Relaxed structures: Na(110) on N-ended TaN(0001) (tungsten carbide structure)

The metal film is strained to fit the substrate, and the learned potential PET-MAD placed it. DFT then relaxed the substrate's upper half and the film's two nearest planes, with the rest of the film rigid.

The strained film alone (28 Na atoms), relaxed in r2SCAN+rVV10:
28
Lattice="-2.9298 5.0746 0 -11.7193 -10.1492 0 0 0 28.8986" pbc="T T F"
Na -12.356 -7.437 14.515
Na -8.673 -5.276 14.517
Na -12.041 -3.841 14.522
Na -4.828 -3.061 14.516
Na -8.228 -1.641 14.509
Na -4.377 0.572 14.502
Na -3.9 4.204 14.516
Na -10.503 -6.374 17.444
Na -6.731 -4.195 17.414
Na -10.091 -2.752 17.421
Na -2.93 -2.005 17.411
Na -6.296 -0.562 17.406
Na -2.518 1.613 17.433
Na -13.835 -4.918 17.469
Na -12.38 -7.465 20.406
Na -8.613 -5.291 20.406
Na -11.962 -3.841 20.406
Na -4.846 -3.116 20.406
Na -8.195 -1.666 20.406
Na -4.428 0.509 20.406
Na -4.009 4.134 20.406
Na -10.497 -6.378 23.383
Na -13.845 -4.928 23.383
Na -6.73 -4.203 23.383
Na -10.078 -2.753 23.383
Na -2.963 -2.028 23.383
Na -6.311 -0.579 23.383
Na -2.544 1.596 23.383

The substrate's slab alone (36 N and 36 Ta atoms), relaxed in r2SCAN+rVV10:
72
Lattice="-2.9298 5.0746 0 -11.7193 -10.1492 0 0 0 28.8986" pbc="T T F"
Ta -13.18 -7.615 5.5
Ta -10.25 -7.615 5.5
Ta -14.645 -5.078 5.5
Ta -11.715 -5.078 5.5
Ta -8.785 -5.078 5.5
Ta -10.25 -2.54 5.5
Ta -7.32 -2.54 5.5
Ta -4.39 -2.54 5.5
Ta -8.785 -0.003 5.5
Ta -5.855 -0.003 5.5
Ta -2.925 -0.003 5.5
Ta -4.39 2.534 5.5
N -11.72 -8.457 6.962
N -13.185 -5.92 6.962
N -10.255 -5.92 6.962
N -7.325 -5.92 6.962
N -11.72 -3.382 6.962
N -8.79 -3.382 6.962
N -5.86 -3.382 6.962
N -7.325 -0.845 6.962
N -4.395 -0.845 6.962
N -1.465 -0.845 6.962
N -5.86 1.692 6.962
N -2.93 1.692 6.962
Ta -10.254 -7.612 8.377
Ta -11.719 -5.075 8.377
Ta -8.79 -5.075 8.377
Ta -5.86 -5.075 8.377
Ta -10.254 -2.537 8.377
Ta -7.325 -2.537 8.377
Ta -4.395 -2.537 8.377
Ta -5.86 0 8.377
Ta -2.93 0 8.377
Ta 0 0 8.377
Ta -4.395 2.537 8.377
Ta -1.465 2.537 8.377
N -11.719 -8.458 9.773
N -13.184 -5.92 9.773
N -10.254 -5.92 9.773
N -7.325 -5.92 9.773
N -11.719 -3.383 9.773
N -8.789 -3.383 9.773
N -5.859 -3.383 9.773
N -7.325 -0.846 9.773
N -4.395 -0.846 9.773
N -1.465 -0.846 9.773
N -5.86 1.692 9.773
N -2.93 1.692 9.773
Ta -11.717 -10.148 11.346
Ta -13.182 -7.611 11.346
Ta -10.252 -7.611 11.346
Ta -11.717 -5.074 11.346
Ta -8.787 -5.074 11.346
Ta -5.858 -5.074 11.346
Ta -10.252 -2.536 11.346
Ta -7.323 -2.536 11.346
Ta -4.393 -2.536 11.346
Ta -5.858 0.001 11.346
Ta -2.928 0.001 11.346
Ta -4.393 2.538 11.346
N -11.715 -8.457 12.383
N -13.18 -5.919 12.383
N -10.25 -5.919 12.383
N -7.32 -5.919 12.383
N -11.715 -3.382 12.383
N -8.785 -3.382 12.383
N -5.855 -3.382 12.383
N -7.32 -0.845 12.383
N -4.39 -0.845 12.383
N -1.46 -0.845 12.383
N -5.855 1.692 12.383
N -2.925 1.693 12.383

The strained film alone (28 Na atoms), relaxed in r2SCAN+rVV10:
28
Lattice="-2.9298 5.0746 0 -11.7193 -10.1492 0 0 0 28.8986" pbc="T T F"
Na -12.368 -7.658 14.704
Na -8.601 -5.483 14.704
Na -11.949 -4.033 14.704
Na -4.834 -3.308 14.704
Na -8.182 -1.858 14.704
Na -4.415 0.317 14.704
Na -3.997 3.942 14.704
Na -10.486 -6.571 17.629
Na -13.835 -5.122 17.629
Na -6.719 -4.396 17.629
Na -10.068 -2.947 17.629
Na -2.952 -2.222 17.629
Na -6.301 -0.772 17.629
Na -2.534 1.403 17.629
Na -12.368 -7.658 20.606
Na -8.601 -5.483 20.606
Na -11.95 -4.033 20.606
Na -4.834 -3.308 20.606
Na -8.183 -1.859 20.606
Na -4.416 0.316 20.606
Na -3.997 3.941 20.606
Na -10.485 -6.571 23.582
Na -13.833 -5.121 23.582
Na -6.718 -4.396 23.582
Na -10.066 -2.946 23.582
Na -2.951 -2.221 23.582
Na -6.299 -0.771 23.582
Na -2.532 1.404 23.582
